Relaxed surfaces of SiZn2Se4 (I-4)

Miller indices refer to the conventional cell with roughly a = 5.6 Å, c = 10.8 Å. A slab's termination, or an adsorbate's site, needn't be the most stable one. Unless it was free, the lattice is the bulk crystal's, which may come from another functional.

A (001) slab (24 Se, 6 Si and 12 Zn atoms), relaxed in r2SCAN with the first 16 atoms held:
42
Lattice="7.6805 0 0 0 7.6805 0 0 0 30.5242" pbc="T T F"
Zn 5.76 1.92 12.498
Zn 1.92 5.76 12.498
Se 0.125 1.805 13.852
Se 3.716 2.036 13.852
Se 3.965 5.645 13.852
Se 7.556 5.876 13.852
Si 0 0 15.262
Zn 3.84 0 15.262
Zn 0 3.84 15.262
Si 3.84 3.84 15.262
Se 5.876 0.125 16.672
Se 5.645 3.716 16.672
Se 2.036 3.965 16.672
Se 1.805 7.556 16.672
Zn 1.92 1.92 18.026
Zn 5.76 5.76 18.026
Zn 5.76 5.76 8.157
Se 3.825 1.752 8.251
Se 0.015 2.088 8.251
Se 0.301 5.661 8.371
Se 3.539 5.859 8.371
Si 3.788 0.12 9.74
Si 0.052 3.72 9.74
Zn 0.021 0.205 9.759
Zn 3.819 3.635 9.759
Se 5.894 3.977 11.125
Se 5.627 7.544 11.125
Se 2.024 0.152 11.207
Se 1.816 3.689 11.207
Se 0.152 5.656 19.316
Se 3.688 5.865 19.316
Se 3.978 1.786 19.398
Se 7.543 2.054 19.398
Si 0.121 3.892 20.783
Zn 3.636 3.862 20.764
Si 3.719 7.629 20.783
Zn 0.204 7.659 20.764
Se 5.86 4.142 22.151
Se 5.66 7.379 22.151
Se 1.754 3.855 22.271
Se 2.087 7.665 22.271
Zn 5.76 1.92 22.366

A (001) slab (16 Se, 4 Si and 8 Zn atoms), relaxed in r2SCAN:
28
Lattice="5.4309 0 0 0 11.0561 0 0 0 24.8147" pbc="T T F"
Zn 2.712 0.404 6.842
Se 4.372 1.927 6.986
Se 1.052 9.936 6.988
Si 5.427 0.404 8.302
Se 1.393 1.827 9.475
Se 4.036 10.032 9.475
Se 3.868 4.598 9.573
Se 1.56 7.253 9.57
Zn 0.065 8.578 10.848
Zn 2.715 0.401 10.941
Zn 5.371 3.283 10.85
Si 2.717 5.929 10.92
Se 4.141 1.757 12.435
Se 1.426 4.575 12.38
Se 4.005 7.285 12.379
Se 1.289 10.103 12.434
Si 5.429 0.401 13.894
Zn 0.001 5.929 13.873
Zn 2.651 3.05 13.967
Zn 2.776 8.811 13.964
Se 1.155 1.725 15.245
Se 4.279 10.127 15.242
Se 4.11 4.504 15.34
Se 1.323 7.355 15.34
Si 2.719 5.932 16.513
Se 1.663 4.407 17.827
Se 3.774 7.455 17.829
Zn 0.004 5.932 17.973

A (001) slab (24 Se, 6 Si and 12 Zn atoms), relaxed in r2SCAN with the first 14 atoms held:
42
Lattice="5.4309 0 0 0 10.8619 0 0 0 29.17" pbc="T T F"
Zn 0 2.715 12.498
Zn 0 8.146 12.498
Se 1.364 1.188 13.852
Se 4.067 4.243 13.852
Se 1.364 6.619 13.852
Se 4.067 9.674 13.852
Si 0 0 15.262
Zn 2.715 2.715 15.262
Si 0 5.431 15.262
Zn 2.715 8.146 15.262
Se 4.243 1.364 16.672
Se 1.188 4.067 16.672
Se 4.243 6.795 16.672
Se 1.188 9.498 16.672
Zn 4.355 6.264 5.803
Zn 2.711 10.86 8.143
Se 1.212 1.669 8.346
Se 3.976 3.977 8.264
Se 1.446 6.892 8.258
Se 4.217 9.195 8.345
Zn 0 5.432 9.614
Si 2.761 2.866 9.748
Si 2.671 7.992 9.744
Zn 5.429 0.001 9.856
Se 3.84 1.361 11.163
Se 1.493 4.122 11.167
Se 3.936 6.739 11.168
Se 1.59 9.496 11.156
Zn 2.716 0 18
Zn 2.715 5.431 18.087
Se 1.239 1.566 19.195
Se 4.192 9.296 19.196
Se 3.992 3.888 19.559
Se 1.439 6.974 19.559
Zn 0 0 20.572
Si 2.443 2.699 20.779
Si 2.988 8.163 20.779
Zn 0 5.431 21.049
Se 3.538 0.901 22.065
Se 1.893 9.961 22.065
Se 1.21 3.706 22.323
Se 4.22 7.157 22.323

A (112) slab (16 Se, 4 Si and 8 Zn atoms), relaxed in r2SCAN with the first 10 atoms held:
28
Lattice="6.731 0 0 0 7.6805 0 0 0 26.5949" pbc="T T F"
Si 2.349 0 11.031
Zn 5.715 1.92 11.031
Zn 2.349 3.84 11.031
Se 2.477 0.125 13.317
Se 5.802 5.645 13.278
Se 5.66 2.036 13.482
Se 2.346 3.716 13.507
Zn 0.158 0 14.185
Si 0.158 3.84 14.185
Zn 3.524 5.76 14.185
Se 3.587 2.105 6.824
Se 3.581 5.691 6.946
Se 0.038 3.743 6.994
Si 4.695 3.793 7.841
Zn 4.044 0.161 8.029
Zn 1.489 5.237 8.03
Se 1.266 1.785 10.077
Se 4.67 3.948 10.156
Se 1.103 5.875 10.324
Se 4.538 7.535 10.374
Se 3.611 1.729 16.489
Se 0.297 3.936 16.494
Se 0.118 7.426 16.628
Se 3.426 5.872 16.661
Zn 4.63 3.842 16.831
Zn 1.268 1.761 16.859
Si 4.718 7.629 17.625
Se 4.817 7.64 19.718

A (103) slab (16 Se, 4 Si and 8 Zn atoms), relaxed in r2SCAN with the first 12 atoms held:
28
Lattice="5.4309 0 0 -2.7155 9.845 0 0 0 25.3229" pbc="T T F"
Zn 2.715 3.961 10.328
Se 1.188 5.871 10.736
Zn 2.715 7.76 11.091
Se 1.351 9.785 11.354
Si 0 1.714 11.853
Se 4.243 3.635 12.254
Se -1.351 7.257 13.069
Zn 0 9.312 13.378
Se 1.188 1.377 13.786
Zn 2.715 3.266 14.14
Se 1.351 5.291 14.403
Si 2.715 7.065 14.903
Se 1.184 6.457 6.911
Se 4.204 0.647 6.965
Zn 2.308 8.451 7.653
Zn -0.293 2.214 8.304
Se 4.038 4.387 8.326
Si -0.001 6.19 8.743
Se -1.193 8.128 9.227
Se 1.381 1.885 10.064
Se 1.594 9.043 15.319
Se 4.073 2.717 16.155
Zn 0.012 4.884 16.426
Zn -0.237 8.759 16.78
Se -1.558 6.746 16.904
Si 2.345 2.616 17.563
Se 1.594 0.648 18.161
Se 1.334 4.32 18.451

A (102) slab (24 Se, 6 Si and 12 Zn atoms), relaxed in r2SCAN with the first 26 atoms held:
42
Lattice="5.4309 0 0 0 15.499 0 0 0 27.5236" pbc="T T F"
Zn 0 0.137 10.844
Zn 0 4.012 10.844
Si 0 7.887 10.844
Se 3.903 2.09 10.868
Se 4.243 9.849 10.859
Se 4.08 13.56 10.946
Se 1.351 11.895 12.641
Se 1.528 0.196 12.796
Zn 2.715 5.984 12.781
Se 1.188 7.937 12.805
Zn 2.715 9.859 12.781
Si 2.715 13.733 12.781
Se 1.364 3.908 12.883
Se 4.067 2.242 14.578
Zn 0 0.206 14.718
Si 0 4.081 14.718
Se 4.243 6.042 14.733
Zn 0 11.83 14.718
Se 3.903 13.783 14.742
Se 4.08 9.754 14.82
Se 1.351 8.089 16.515
Zn 2.715 2.178 16.655
Se 1.188 4.13 16.679
Zn 2.715 6.052 16.655
Si 2.715 9.927 16.655
Se 1.528 11.889 16.67
Se 3.602 2.185 6.836
Zn 0.141 2.08 7.993
Se 0.867 7.783 8.748
Se 1.409 0.199 8.813
Si 2.713 2.091 8.903
Se 1.422 4.012 8.867
Zn 2.798 8.389 9.761
Se 3.985 6.088 10.703
Se 1.432 0.099 16.723
Zn 5.136 11.656 18.17
Se 4.148 13.912 18.431
Si 0.065 0.249 18.552
Se 3.782 9.838 18.637
Se 4.106 2.097 18.691
Zn 2.929 0.148 19.595
Se 0.918 0.28 20.651
